Relaxed surfaces of NaBi3Se5 (C2/m)

Miller indices refer to the conventional cell with roughly a = 14.2 Å, b = 4.2 Å, c = 17.7 Å, beta = 95.8°. A slab's termination, or an adsorbate's site, needn't be the most stable one. Unless it was free, the lattice is the bulk crystal's, which may come from another functional.

A (31-3) slab (24 Bi, 8 Na and 40 Se atoms), relaxed in r2SCAN+rVV10:
72
Lattice="9.3819 0 0 -0.167 19.2313 0 0 0 25.9307" pbc="T T F"
Se 0.85 17.432 7.566
Bi 2.655 2.817 7.719
Se 0.236 1.795 8.308
Bi 0.178 14.931 8.332
Se 6.62 15.657 8.269
Se 2.799 13.777 8.396
Se 8.332 11.88 8.483
Bi 5.851 12.982 8.611
Na 6.623 1.403 8.744
Na 1.8 11.015 8.775
Se 3.828 0.823 8.927
Se 4.644 10.067 8.977
Se 0.86 8.185 9.126
Bi 7.622 8.99 9.171
Bi 4.01 7.168 9.38
Se 6.552 6.354 9.524
Se 2.864 4.545 9.788
Bi 1.055 18.861 9.79
Bi 0.003 4.146 10.487
Se 7.587 18.778 10.529
Bi 6.506 16.289 10.909
Se 0.11 15.194 11.044
Se 3.806 16.987 10.964
Bi 2.871 14.296 11.09
Se 6.778 3.089 11.17
Se 5.662 13.198 11.334
Na 8.539 12.338 11.385
Na 3.834 2.495 11.464
Bi 4.572 10.369 11.674
Se 1.97 11.383 11.721
Se 7.55 9.573 11.824
Bi 0.926 8.486 11.934
Se 3.731 7.602 12.043
Se 0.965 2.225 12.097
Se 0.011 5.939 12.606
Bi 7.802 1.21 12.929
Bi 6.485 5.431 13.002
Se 4.894 0.702 13.325
Se 3.94 4.415 13.833
Se 1.007 18.27 13.887
Bi 3.812 17.385 13.997
Se 6.57 16.299 14.106
Se 2.768 14.489 14.209
Bi 0.166 15.503 14.257
Na 1.071 4.146 14.467
Na 5.581 13.534 14.546
Se 8.458 12.674 14.597
Se 7.509 3.551 14.761
Bi 1.867 11.576 14.84
Se 4.628 10.678 14.887
Se 0.932 8.884 14.966
Bi 7.614 9.583 15.022
Bi 4.902 2.495 15.444
Se 6.533 7.094 15.401
Se 2.041 2.095 16.143
Bi 3.683 7.011 16.141
Se 7.735 0.286 16.407
Bi 0.728 18.704 16.551
Bi 6.498 16.882 16.76
Se 3.878 17.687 16.805
Se 1.077 5.818 17.004
Se 0.094 15.805 16.954
Na 7.664 5.237 17.187
Na 2.938 14.857 17.156
Bi 8.269 12.89 17.32
Se 5.788 13.992 17.448
Se 1.939 12.095 17.535
Se 4.669 4.846 17.623
Bi 4.56 10.941 17.599
Se 7.5 10.215 17.661
Bi 2.25 3.824 18.212
Se 3.888 8.44 18.365

A (31-4) slab (24 Bi, 8 Na and 40 Se atoms), relaxed in r2SCAN+rVV10 with the first 30 atoms held:
72
Lattice="9.3819 0 0 -2.9388 20.7504 0 0 0 26.6708" pbc="T T F"
Bi 7.519 10.878 11.305
Na 1.067 5.088 11.536
Se 0.917 10.084 11.451
Se 1.217 0.093 11.621
Bi 1.057 20.049 11.767
Se 7.536 4.705 12.014
Se 6.69 8.367 12.058
Se 3.87 19.037 12.092
Bi 6.698 18.243 12.291
Se 0.033 17.198 12.535
Bi 3.873 8.016 12.616
Na 2.902 16.312 12.838
Bi 4.87 3.856 13.059
Se 5.771 15.425 13.14
Bi -0.893 14.38 13.384
Se 2.053 3.506 13.618
Se 1.935 13.586 13.584
Se 1.208 7.168 13.661
Bi 4.748 12.574 13.908
Na 7.677 6.784 14.139
Se 7.527 11.78 14.054
Se 7.827 1.789 14.224
Bi 1.224 0.995 14.371
Se 4.764 6.401 14.617
Se 3.918 10.063 14.661
Se 1.098 20.733 14.695
Bi 3.926 19.939 14.894
Se 6.643 18.894 15.138
Bi 1.101 9.713 15.22
Na 0.131 18.008 15.441
Bi -0.113 4.674 7.728
Se 7.662 0.061 8.267
Se 6.804 3.706 8.406
Na 3.832 3.27 9.001
Se 1.058 19.192 9.196
Se 1.03 2.941 9.331
Se -0.025 6.845 9.26
Bi 4.038 18.43 9.382
Se 6.579 17.331 9.619
Bi 0.289 16.586 9.857
Se 2.753 15.53 9.99
Bi 6.726 6.27 10.079
Bi 7.843 1.83 10.231
Na 5.61 14.64 10.323
Se -0.881 13.769 10.731
Se 3.94 5.463 11.04
Bi 1.946 12.592 11.012
Se 4.985 1.77 11.052
Se 4.669 11.908 11.089
Bi 2.147 5.495 15.56
Se 2.958 17.18 15.752
Bi 5.726 16.049 16.107
Se -0.705 5.157 16.224
Se -0.877 15.336 16.349
Se 7.759 8.949 16.375
Se 5.046 3.408 16.612
Bi 2.066 13.882 16.637
Na 4.96 8.525 16.75
Se 4.805 13.442 16.737
Bi 7.653 2.514 16.841
Bi 3.931 0.999 17.243
Se 1.306 1.702 17.245
Se 1.979 8.036 17.289
Se 1.256 11.521 17.414
Se 3.918 20.567 17.636
Bi -0.518 7.227 17.963
Na -2.611 19.688 17.986
Bi 3.022 17.682 18.406
Se 0.149 18.692 18.416
Se 5.712 16.978 18.781
Bi -0.656 16.203 18.877
Se 1.972 15.163 19.175

A (51-1) slab (30 Bi, 10 Na and 50 Se atoms), relaxed in r2SCAN+rVV10 with the first 34 atoms held:
90
Lattice="12.5446 0 0 -4.3776 17.4119 0 0 0 26.4212" pbc="T T F"
Se 2.722 6.214 11.123
Bi -2.114 10.83 11.141
Bi 8.248 15.762 11.356
Se 0.609 9.84 11.514
Se -1.613 17.055 11.547
Bi 5.517 5.214 11.604
Se 8.286 4.491 12.031
Na 5.635 0.254 12.05
Na 3.446 8.96 12.05
Se -1.395 13.429 12.07
Bi 1.375 12.706 12.497
Se 8.504 0.865 12.554
Se 6.283 8.08 12.587
Bi 11.189 2.158 12.744
Bi 9.006 7.09 12.96
Se 4.169 11.706 12.977
Se 1.442 2.78 13.141
Se 1.995 15.267 13.281
Se -0.733 6.341 13.444
Bi 6.976 10.957 13.461
Bi 4.793 15.889 13.677
Se 9.699 9.967 13.834
Bi 2.062 5.341 13.924
Se 7.477 17.182 13.867
Na 2.18 0.381 14.371
Se 4.831 4.619 14.351
Na -0.009 9.087 14.371
Se 7.695 13.556 14.39
Bi -2.08 12.833 14.818
Se 5.049 0.992 14.874
Se 2.828 8.207 14.907
Bi 7.734 2.285 15.065
Bi 5.551 7.217 15.28
Se 0.714 11.833 15.298
Se 5.465 13.336 7.577
Na -2.011 8.849 7.661
Se 2.825 0.726 7.889
Se 0.576 7.833 8.005
Bi 8.051 12.744 8.044
Bi 5.621 2.01 8.396
Se 8.413 2.449 8.352
Se -1.418 11.484 8.426
Bi 3.514 7.021 8.614
Se -3.769 15.249 8.583
Se 6.084 5.971 8.837
Bi 1.139 10.481 8.909
Bi -0.835 15.902 9.141
Se 1.827 16.933 9.13
Se 4.105 9.539 9.161
Bi 9.013 4.81 9.39
Na 9.063 0.016 9.587
Se -0.865 4.247 9.791
Na 6.802 8.698 9.792
Se 2.01 13.314 9.838
Bi 4.692 12.632 10.081
Se 11.92 0.724 10.253
Se 9.674 7.928 10.31
Bi 1.913 2.009 10.365
Se 7.667 11.571 10.464
Bi -0.186 6.793 10.572
Se 4.806 2.644 10.917
Se 5.453 15.126 11.016
Se 10.5 2.951 15.448
Se -1.378 15.407 15.496
Bi 3.648 11.339 15.815
Se 8.37 6.588 15.903
Se 6.31 10.162 16.044
Bi 1.517 15.96 16.001
Se 4.059 17.342 16.213
Bi -1.223 5.45 16.334
Na 11.423 0.577 16.623
Se 1.436 4.726 16.584
Se 4.261 13.866 16.58
Na 9.152 9.474 16.741
Bi 7.079 13.114 17.031
Se -0.695 8.509 17.241
Bi 4.213 2.052 17.31
Se 1.635 0.999 17.385
Bi 2.391 7.529 17.52
Se -2.734 12.282 17.571
Se 7.115 3.028 17.815
Bi 0.171 10.917 17.843
Se 4.901 6.633 17.952
Se 7.545 15.596 18.027
Bi -2.284 15.836 18.03
Bi 7.981 5.498 18.366
Se 2.796 10.233 18.399
Se 0.661 17.271 18.597
Se 10.507 4.819 18.882
Na 7.797 0.537 18.957

A (313) slab (24 Bi, 8 Na and 40 Se atoms), relaxed in r2SCAN+rVV10 with the first 34 atoms held:
72
Lattice="9.3819 0 0 -2.3003 20.2701 0 0 0 27.0621" pbc="T T F"
Se 1.555 8.654 11.323
Se 2.571 12.67 11.534
Se 6.53 0.63 11.687
Se 3.442 16.792 11.657
Bi -0.035 1.286 11.758
Bi 8.158 9.133 11.972
Se 2.631 2.597 12.063
Na 5.544 3.195 12.199
Na -0.298 13.33 12.199
Se 8.457 3.793 12.334
Bi 0.629 17.527 12.425
Bi 1.74 5.104 12.639
Se 4.557 5.759 12.71
Se 5.345 9.868 12.74
Se 6.215 13.99 12.863
Se 7.232 18.006 13.075
Bi 2.517 10.395 13.366
Bi 3.498 14.668 13.696
Se 8.165 7.057 13.988
Se -0.2 11.072 14.199
Se 0.67 15.194 14.322
Se 1.458 19.303 14.352
Bi 4.275 19.959 14.423
Bi 5.386 7.536 14.637
Se 9.241 1 14.728
Na 2.772 1.597 14.863
Na 6.313 11.733 14.863
Se 5.685 2.195 14.999
Bi 7.239 15.929 15.09
Bi 8.35 3.506 15.304
Se 1.785 4.162 15.375
Se 2.573 8.271 15.405
Se 3.444 12.393 15.528
Se 4.46 16.408 15.739
Se 1.572 13.088 7.561
Bi -0.978 13.594 8.241
Se 4.396 10.256 8.635
Se 5.318 14.282 8.933
Se 0.068 1.871 9.033
Bi 2.575 3.015 9.325
Se 5.404 4.325 9.301
Bi 1.932 10.97 9.349
Na 8.298 4.57 9.488
Na 2.547 14.928 9.525
Se 1.744 5.504 9.762
Se 7.486 7.407 9.994
Se -1.242 11.518 9.96
Bi 3.311 19.025 10.046
Bi 4.834 6.759 10.122
Se -0.388 15.48 10.09
Se 0.776 19.515 10.359
Bi 5.4 11.983 10.495
Bi 6.34 15.96 10.958
Bi -0.325 9.103 16.104
Bi 0.615 13.08 16.567
Se 5.239 5.548 16.703
Bi 1.181 18.303 16.94
Bi 2.703 6.037 17.016
Se 6.403 9.583 16.972
Se 7.257 13.545 17.102
Se -1.471 17.655 17.068
Se 4.271 19.559 17.3
Na 3.468 10.134 17.537
Na 0.018 0.223 17.574
Bi 5.74 1.777 17.737
Bi 4.083 14.093 17.713
Se 2.912 0.467 17.761
Se 8.247 2.921 18.029
Se 0.697 10.781 18.129
Se 1.619 14.806 18.427
Bi 6.993 11.469 18.821
Se 4.443 11.975 19.501

A (51-3) slab (30 Bi, 10 Na and 50 Se atoms), relaxed in r2SCAN+rVV10 with the first 34 atoms held:
90
Lattice="12.5446 0 0 1.257 18.2653 0 0 0 26.0782" pbc="T T F"
Se 9.699 11.272 11.091
Bi 10.464 14.294 11.314
Se 11.085 16.97 11.421
Se 2.765 0.706 11.502
Se 11.812 7.666 11.635
Bi 1.338 17.672 11.646
Na 5.635 1.425 11.834
Na 12.535 10.557 11.834
Bi 11.189 3.443 12.021
Se 13.259 13.448 12.033
Se 8.504 2.143 12.166
Se 1.442 4.145 12.246
Bi 2.062 6.821 12.353
Se 2.828 9.842 12.576
Bi 3.521 12.847 12.691
Se 4.24 15.597 12.929
Se 4.831 6.23 12.95
Bi 5.551 8.98 13.188
Se 6.244 11.985 13.303
Bi 7.009 15.006 13.526
Se 7.63 17.682 13.633
Se 11.855 1.418 13.714
Se 8.357 8.379 13.846
Bi 9.17 0.119 13.858
Na 2.18 2.137 14.046
Na 9.081 11.27 14.046
Bi 7.734 4.155 14.233
Se 9.804 14.161 14.245
Se 5.049 2.856 14.377
Se 10.531 4.857 14.458
Bi 11.152 7.533 14.565
Se 11.917 10.555 14.788
Bi 12.61 13.56 14.903
Se 1.376 6.943 15.162
Na 0.085 0.128 7.484
Se 8.466 2.586 7.607
Se 2.877 0.706 7.686
Bi 5.708 2.012 7.831
Bi 9.086 5.155 8.168
Se 9.79 8.362 8.197
Bi 10.581 11.329 8.526
Se 11.679 4.766 8.635
Se 11.238 14.12 8.609
Se 13.069 10.555 8.868
Bi 12.387 7.459 8.994
Se 1.995 16.233 9.165
Se 7.513 18.103 9.193
Se 2.753 6.948 9.396
Bi 1.381 13.565 9.38
Bi 4.794 17.143 9.569
Na 8.98 0.776 9.703
Na 3.407 9.844 9.726
Bi 2.066 2.758 9.822
Se 4.196 12.728 9.784
Se 11.95 1.404 9.934
Se 4.884 3.445 10.002
Se 6.317 9.055 10.13
Bi 5.318 6.307 10.244
Bi 6.788 12.209 10.602
Se 7.752 14.8 10.607
Se 8.295 5.463 10.753
Bi 8.897 8.228 10.812
Se 13.341 16.308 15.101
Se 2.799 12.685 15.483
Bi 2.158 9.657 15.616
Se 3.047 0.06 15.787
Se 8.484 2.121 15.857
Se 4.946 9.026 15.892
Bi 3.575 15.66 15.945
Bi 5.959 0.815 16.178
Na 5.719 11.861 16.343
Se 6.332 14.733 16.281
Na 11.367 2.951 16.41
Bi 4.468 4.532 16.517
Se 7.189 5.45 16.643
Bi 7.829 8.356 16.552
Se 1.651 3.565 16.723
Se 8.439 11.09 16.918
Bi 9.099 14.575 16.91
Se 9.7 17.119 17.104
Se 10.524 7.64 17.212
Bi 11.275 10.466 17.439
Se 11.841 13.415 17.537
Bi 12.79 16.569 17.811
Bi 2.223 1.365 18.045
Se 12.003 0.874 18.188
Se 1.441 9.907 18.224
Se 5.094 2.634 18.262
Na 2.006 12.787 18.392
Se 2.759 15.645 18.58

A (11-3) slab (24 Bi, 8 Na and 40 Se atoms), relaxed in r2SCAN+rVV10:
72
Lattice="7.304 0 0 2.159 20.846 0 0 0 28.1167" pbc="T T F"
Se 4.473 16.884 7.272
Se 4.82 20.406 7.551
Se 6.051 13.08 7.871
Bi 2.132 7.155 8.019
Se 7.379 8.793 8.291
Bi 3.869 14.615 8.552
Na 4.831 10.678 8.928
Na 2.207 20.671 8.888
Bi 3.515 1.713 9.023
Se 1.12 4.956 9.12
Bi 5.504 18.369 9.236
Se 8.389 16.075 9.402
Se 2.236 12.002 9.727
Bi 6.118 6.37 9.837
Se 3.599 8.214 10.05
Bi 7.338 13.637 10.207
Se 4.95 0.132 10.567
Se 4.866 4.08 10.682
Se 1.475 1.791 10.847
Se 3.347 18.992 10.832
Bi 1.164 9.69 10.938
Se 4.728 15.202 11.095
Se 6.025 11.076 11.715
Bi 2.255 16.616 11.816
Bi 2.531 4.355 12.219
Se 7.146 7.185 12.192
Na 3.508 12.679 12.307
Na 6.091 2.211 12.372
Bi 2.617 0.012 12.65
Se 7.227 18.186 12.751
Bi 4.737 8.604 12.988
Se 8.344 14.2 13.206
Se 2.32 10.188 13.503
Se 3.574 2.459 13.906
Bi 6.091 15.776 13.87
Se 0.166 0.351 14.024
Se 3.577 6.255 14.093
Se 7.474 4.147 14.211
Bi 7.116 11.676 14.247
Se 3.583 17.264 14.613
Se 4.862 13.252 14.91
Bi 8.47 18.848 15.129
Se 5.98 9.266 15.365
Bi 1.126 6.594 15.466
Na 4.956 4.395 15.745
Na 2.394 14.773 15.81
Bi 1.213 2.251 15.897
Se 6.06 20.267 15.925
Bi 3.647 10.836 16.301
Se 7.182 16.376 16.401
Se 8.479 12.25 17.021
Bi 4.738 17.762 17.179
Se 2.269 4.815 17.269
Se 2.556 8.46 17.285
Se 6.182 2.526 17.435
Se 6.098 6.474 17.549
Bi 5.869 13.815 17.909
Se 2.303 19.238 18.066
Bi 4.93 0.236 18.279
Se 3.667 15.45 18.39
Se 4.818 11.377 18.715
Bi 7.702 9.083 18.881
Se 2.624 1.65 18.996
Bi 7.533 4.893 19.093
Na 3.696 6.781 19.229
Na 8.376 16.774 19.189
Bi 2.034 12.837 19.565
Se 5.827 18.659 19.826
Bi 3.771 20.297 20.098
Se 7.155 14.372 20.246
Se 1.083 7.046 20.566
Se 1.429 10.568 20.845
